Relaxed crystal structures

MoO3 (P21/m), relaxed in r2SCAN:
{"group": "P2_1/m", "cell": {"a": 3.92, "b": 3.674, "c": 7.412, "beta": 103.15}, "sites": [["Mo", "2e", 0.1645, 0.25, 0.2025], ["O", "2e", 0.2201, 0.25, 0.4323], ["O", "2e", 0.5929, 0.25, 0.1727], ["O", "2e", 0.9456, 0.25, 0.8726]]}

CuMo2O7 (P-1), relaxed in r2SCAN:
{"group": "P-1", "cell": {"a": 7.846, "b": 7.601, "c": 4.791, "alpha": 93.35, "beta": 84.85, "gamma": 121.12}, "sites": [["Cu", "2i", 0.1835, 0.4601, 0.5061], ["Mo", "2i", 0.2511, 0.8135, 0.0448], ["Mo", "2i", 0.3647, 0.2621, -0.0026], ["O", "2i", 0.1968, 0.2603, 0.2633], ["O", "2i", 0.3465, 0.6799, 0.2343], ["O", "2i", 0.4536, 0.0971, 0.1852], ["O", "2i", 0.5948, 0.5281, 0.2149], ["O", "2i", 0.7738, 0.971, 0.1896], ["O", "2i", 0.853, 0.3582, 0.2422], ["O", "2i", 0.0455, 0.7613, 0.2687]]}

CuMo2O7 (P-1), relaxed in r2SCAN:
{"group": "P-1", "cell": {"a": 7.851, "b": 7.82, "c": 4.718, "alpha": 83.53, "beta": 91.4, "gamma": 123.75}, "sites": [["Mo", "2i", 0.1776, 0.4144, 0.518], ["Mo", "2i", 0.2535, 0.8361, 0.9432], ["Cu", "2i", 0.4181, 0.2823, 0.0173], ["O", "2i", 0.1871, 0.2475, 0.3278], ["O", "2i", 0.299, 0.6469, 0.2641], ["O", "2i", 0.4919, 0.0996, 0.1903], ["O", "2i", 0.625, 0.5231, 0.2207], ["O", "2i", 0.7414, 0.9483, 0.2125], ["O", "2i", 0.9015, 0.3626, 0.2765], ["O", "2i", 0.0488, 0.7682, 0.2254]]}

CuMo2O7 (C2/c), relaxed in r2SCAN:
{"group": "C2/c", "cell": {"a": 19.67, "b": 5.091, "c": 5.631, "beta": 124.29}, "sites": [["Cu", "4c", 0.25, 0.25, 0], ["Mo", "8f", 0.3945, 0.2413, 0.9277], ["O", "4e", 0.5, 0.1383, 0.25], ["O", "8f", 0.4235, 0.5708, 0.2448], ["O", "8f", 0.3605, 0.0612, 0.2265], ["O", "8f", 0.2946, 0.6188, 0.2994]]}

CuMo2O7 (P21), relaxed in r2SCAN:
{"group": "P2_1", "cell": {"a": 10.47, "b": 4.604, "c": 4.801, "beta": 102.51}, "sites": [["Mo", "2a", 0.1349, 0.0512, 0.5554], ["Mo", "2a", 0.2883, 0.54, 0.1336], ["Cu", "2a", 0.4289, 0.0018, 0.7233], ["O", "2a", 0.0013, 0.2425, 0.3517], ["O", "2a", 0.1538, 0.2459, 0.8847], ["O", "2a", 0.2763, 0.2182, 0.4611], ["O", "2a", 0.4191, 0.2935, 0.0532], ["O", "2a", 0.5781, 0.2092, 0.6197], ["O", "2a", 0.7228, 0.273, 0.1736], ["O", "2a", 0.8381, 0.2304, 0.7107]]}

NiMo2O7 (P21), relaxed in r2SCAN:
{"group": "P2_1", "cell": {"a": 10.518, "b": 4.579, "c": 4.734, "beta": 101.94}, "sites": [["Mo", "2a", 0.1332, 0.0512, 0.5593], ["Mo", "2a", 0.2942, 0.5431, 0.1474], ["Ni", "2a", 0.4265, 0.0026, 0.726], ["O", "2a", 0.0005, 0.2398, 0.3494], ["O", "2a", 0.1505, 0.2493, 0.8835], ["O", "2a", 0.2742, 0.2179, 0.4554], ["O", "2a", 0.4153, 0.2894, 0.0355], ["O", "2a", 0.577, 0.2206, 0.6036], ["O", "2a", 0.723, 0.2746, 0.1691], ["O", "2a", 0.8381, 0.2236, 0.7144]]}

NiMo2O7 (C2/c), relaxed in r2SCAN:
{"group": "C2/c", "cell": {"a": 19.84, "b": 4.942, "c": 5.596, "beta": 124.78}, "sites": [["Ni", "4c", 0.25, 0.25, 0], ["Mo", "8f", 0.3946, 0.2461, 0.9244], ["O", "4e", 0.5, 0.1338, 0.25], ["O", "8f", 0.4261, 0.572, 0.2425], ["O", "8f", 0.3595, 0.0649, 0.2199], ["O", "8f", 0.2956, 0.5938, 0.2821]]}

MoO3 (P21/c), relaxed in r2SCAN:
{"group": "P2_1/c", "cell": {"a": 5.528, "b": 5.484, "c": 7.183, "beta": 88.75}, "sites": [["Mo", "4e", 0.2439, 0.3333, 0.259], ["O", "4e", 0.2535, 0.3121, -0.0034], ["O", "4e", 0.0235, 0.9951, 0.2152], ["O", "4e", 0.4603, 0.5567, 0.2852]]}
